Relaxed structures: Pm-3m PdCu3(111) on Fm-3m InTe(111)

3 cells of PdCu3(111) on 4 of InTe(111), with [11-2] along [10-1]; the film is strained by −2.4% and −2.4% in the plane and +1.7% along its normal. The learned potential PET-MAD placed the film on the substrate, for up to three pairs of terminations. DFT then relaxed up to 6 Å on each side of the interface, with the rest of the substrate held and the rest of the film rigid, and the same atoms of each slab alone.

The interface (54 Cu, 16 In, 18 Pd and 16 Te atoms), relaxed in r2SCAN+rVV10:
104
Lattice="8.7645 0 0 -4.3823 7.5903 0 0 0 38.4" pbc="T T F"
Te 2.189 1.25 6.597
Te 6.571 1.25 6.597
Te -0.002 5.045 6.597
Te 4.38 5.045 6.597
In 2.191 3.779 7.979
In 6.573 3.779 7.979
In 0 7.574 7.979
In 4.382 7.574 7.979
Te -0.002 2.534 10.074
Te 4.381 2.534 10.074
Te -2.193 6.329 10.074
Te 2.189 6.329 10.074
In 2.191 1.265 11.74
In 6.573 1.265 11.74
In 0 5.06 11.74
In 4.382 5.06 11.74
Te 0 0 13.529
Te 4.382 0 13.529
Te -2.191 3.795 13.529
Te 2.191 3.795 13.529
In 0.004 2.544 15.328
In 4.377 2.53 15.314
In 2.19 6.321 15.325
In -2.2 6.322 15.352
Te 6.585 1.263 17.135
Te 2.255 1.284 17.221
Te 0.015 5.011 17.249
Te 4.345 5.077 17.229
In 0.018 0.025 18.906
In 6.573 3.758 18.908
In 0.048 7.585 18.911
In 2.211 3.777 18.975
Pd 0.764 1.304 21.112
Pd 5.142 3.822 21.133
Pd 0.771 6.353 21.135
Cu 2.943 0.009 21.179
Cu 7.331 0.04 21.181
Cu 5.162 1.299 21.17
Cu -1.433 2.541 21.178
Cu 2.954 2.563 21.209
Cu 0.772 3.825 21.21
Cu -1.437 5.109 21.164
Cu 2.95 5.08 21.198
Cu -3.599 6.355 21.178
Cu 1.487 0.019 23.305
Cu 5.873 0.019 23.31
Cu -0.705 1.284 23.308
Pd 3.674 1.287 23.314
Cu 1.48 2.535 23.311
Cu 5.868 2.543 23.316
Pd -0.7 3.816 23.313
Cu 3.69 3.812 23.314
Cu -2.898 5.08 23.306
Cu 1.479 5.09 23.314
Cu -0.704 6.34 23.311
Pd 3.677 6.337 23.316
Cu 0.021 0.009 25.445
Cu 4.402 0.008 25.447
Cu -2.171 3.802 25.448
Pd 2.211 3.803 25.442
Cu 2.209 1.271 25.455
Pd 6.593 1.27 25.459
Cu 0.02 2.536 25.454
Cu 4.403 2.536 25.457
Cu 0.017 5.067 25.459
Cu 4.404 5.067 25.459
Pd -2.173 6.33 25.454
Cu 2.211 6.334 25.457
Pd 0.742 1.257 27.601
Cu 5.121 1.257 27.592
Cu -1.45 2.521 27.593
Cu 2.934 2.522 27.592
Cu 0.739 3.787 27.592
Pd 5.124 3.787 27.601
Cu -1.448 5.052 27.592
Cu 2.933 5.051 27.593
Cu -3.643 6.317 27.592
Pd 0.742 6.317 27.601
Cu -1.45 7.581 27.593
Cu 2.934 7.582 27.592
Cu -0.724 1.256 29.718
Pd 3.66 1.256 29.714
Cu 1.473 2.529 29.717
Cu 5.853 2.516 29.719
Pd -0.722 3.786 29.714
Cu 3.658 3.786 29.718
Cu 1.471 5.046 29.719
Cu -2.91 5.059 29.717
Cu -0.724 6.316 29.718
Pd 3.66 6.316 29.714
Cu -2.911 7.576 29.719
Cu 1.473 7.59 29.717
Cu 0.02 0.005 31.827
Cu 2.182 1.255 31.827
Cu 0.019 2.507 31.827
Cu 4.402 2.535 31.827
Cu 6.564 3.785 31.827
Cu 4.402 5.037 31.827
Cu 0.02 5.066 31.827
Cu 2.182 6.315 31.827
Cu 0.02 7.567 31.827
Pd 6.585 1.254 31.866
Pd 2.203 3.784 31.866
Pd -2.179 6.315 31.866

The strained slab of Pm-3m PdCu3(111) alone (54 Cu and 18 Pd atoms), relaxed in r2SCAN+rVV10:
72
Lattice="8.7645 0 0 -4.3823 7.5903 0 0 0 24" pbc="T T F"
Pd 0.769 1.3 6.631
Pd 5.151 3.83 6.632
Pd 0.768 6.36 6.632
Cu 2.95 0.018 6.685
Cu 7.332 0.052 6.686
Cu 5.171 1.3 6.685
Cu -1.432 2.547 6.686
Cu 2.95 2.583 6.686
Cu 0.789 3.83 6.686
Cu -1.432 5.113 6.686
Cu 2.95 5.077 6.686
Cu -3.594 6.361 6.685
Cu 1.496 0.037 8.791
Cu 5.877 0.026 8.79
Cu -0.688 1.298 8.792
Pd 3.689 1.297 8.803
Cu 1.494 2.556 8.791
Cu 5.878 2.567 8.791
Pd -0.693 3.827 8.803
Cu 3.694 3.828 8.792
Cu -2.888 5.086 8.791
Cu 1.495 5.098 8.792
Cu -0.688 6.358 8.792
Pd 3.689 6.357 8.803
Cu 0.031 0.025 10.935
Cu 4.413 0.025 10.935
Cu 2.222 1.289 10.934
Pd 6.605 1.29 10.926
Cu 0.03 2.555 10.935
Cu 4.413 2.554 10.935
Cu -2.161 3.819 10.934
Pd 2.222 3.82 10.927
Cu 0.031 5.084 10.935
Cu 4.413 5.085 10.935
Pd -2.16 6.35 10.926
Cu 2.222 6.349 10.934
Cu 2.95 0.02 13.063
Cu 7.333 0.02 13.063
Pd 0.759 1.286 13.072
Cu 5.138 1.286 13.063
Cu -1.432 2.55 13.063
Cu 2.951 2.55 13.063
Cu 0.756 3.816 13.063
Pd 5.142 3.816 13.072
Cu -1.431 5.081 13.063
Cu 2.95 5.08 13.063
Cu -3.626 6.346 13.063
Pd 0.759 6.346 13.072
Cu 1.488 0.015 15.19
Cu 5.872 0.028 15.188
Cu -0.707 1.285 15.19
Pd 3.677 1.285 15.185
Cu 5.871 2.545 15.19
Cu 1.49 2.558 15.188
Pd -0.705 3.815 15.185
Cu 3.676 3.815 15.19
Cu -2.892 5.088 15.188
Cu 1.488 5.075 15.19
Cu -0.707 6.345 15.19
Pd 3.677 6.345 15.185
Cu 0.037 0.034 17.298
Cu 4.419 0.005 17.298
Cu 2.199 1.284 17.298
Pd 6.603 1.283 17.337
Cu 0.037 2.536 17.298
Cu 4.419 2.564 17.298
Cu -2.183 3.814 17.298
Pd 2.221 3.813 17.337
Cu 0.037 5.095 17.298
Cu 4.419 5.066 17.298
Pd -2.162 6.344 17.337
Cu 2.199 6.344 17.298

The interface (54 Cu, 16 In, 18 Pd and 16 Te atoms), relaxed in r2SCAN+rVV10:
104
Lattice="8.7645 0 0 -4.3823 7.5903 0 0 0 40.32" pbc="T T F"
In 0.006 2.531 7.415
In 4.389 2.531 7.415
In -2.185 6.326 7.415
In 2.197 6.326 7.415
Te 2.192 1.264 9.36
Te 6.574 1.264 9.36
Te 0.001 5.059 9.36
Te 4.383 5.059 9.36
In -2.189 3.793 11.161
In 2.193 3.793 11.161
In -4.38 7.588 11.161
In 0.002 7.588 11.161
Te 0 2.53 12.986
Te 4.382 2.53 12.986
Te -2.191 6.325 12.986
Te 2.191 6.325 12.986
In 2.191 1.265 14.775
In 6.573 1.265 14.775
In 0 5.06 14.775
In 4.382 5.06 14.775
Te 4.365 -0.001 16.541
Te -2.192 3.799 16.537
Te 2.186 3.797 16.521
Te -4.374 7.578 16.536
In 0.032 2.487 18.399
In 4.423 2.534 18.393
In -2.168 6.301 18.391
In 2.187 6.321 18.39
Te 2.222 1.235 20.011
Te 0.01 5.042 20.026
Te 4.389 5.057 20.007
Te 6.588 1.256 20.127
Pd 0.739 1.288 22.238
Pd 5.142 3.809 22.24
Pd 0.758 6.363 22.237
Cu 2.937 0.009 22.291
Cu 7.329 0.02 22.323
Cu 5.127 1.289 22.323
Cu -1.438 2.557 22.316
Cu 2.935 2.57 22.28
Cu 0.77 3.819 22.297
Cu -1.451 5.097 22.29
Cu 2.931 5.065 22.287
Cu -3.617 6.352 22.279
Cu 1.472 0.018 24.415
Cu 5.85 0.006 24.42
Cu -0.701 1.285 24.419
Pd 3.673 1.286 24.424
Cu 1.472 2.552 24.41
Cu 5.85 2.563 24.419
Pd -0.72 3.811 24.43
Cu 3.666 3.811 24.413
Cu -2.906 5.077 24.412
Cu 1.476 5.082 24.415
Cu -0.715 6.347 24.413
Pd 3.663 6.349 24.426
Cu 0.008 0.006 26.568
Cu 4.389 0.007 26.565
Cu 2.197 1.273 26.556
Pd 6.581 1.274 26.552
Cu 0.009 2.537 26.565
Cu 4.387 2.538 26.568
Cu -2.185 3.804 26.567
Pd 2.196 3.801 26.563
Cu 0.01 5.071 26.558
Cu 4.389 5.066 26.556
Pd -2.185 6.331 26.56
Cu 2.198 6.332 26.567
Pd 0.732 1.264 28.71
Cu 5.111 1.264 28.701
Cu -1.459 2.528 28.702
Cu 2.924 2.528 28.701
Cu 0.729 3.794 28.701
Pd 5.114 3.794 28.71
Cu -1.458 5.058 28.701
Cu 2.923 5.058 28.702
Pd 0.732 6.324 28.71
Cu 5.111 6.324 28.701
Cu -1.459 7.588 28.702
Cu 2.924 7.588 28.701
Cu 5.845 0.006 30.827
Pd 3.65 1.262 30.824
Cu 8.031 1.263 30.828
Cu 1.463 2.536 30.827
Cu 5.843 2.523 30.828
Pd -0.732 3.792 30.824
Cu 3.649 3.793 30.828
Cu -2.92 5.066 30.827
Cu 1.461 5.053 30.828
Cu -0.734 6.323 30.828
Pd 3.65 6.323 30.824
Cu -2.921 7.583 30.828
Cu 0.01 0.012 32.936
Cu 2.172 1.262 32.936
Cu 0.01 2.513 32.937
Cu 4.392 2.542 32.936
Cu 6.554 3.792 32.936
Cu 4.392 5.043 32.937
Cu 0.01 5.072 32.936
Cu 2.172 6.322 32.936
Cu 0.01 7.574 32.937
Pd 6.576 1.261 32.976
Pd 2.193 3.791 32.976
Pd -2.189 6.321 32.976
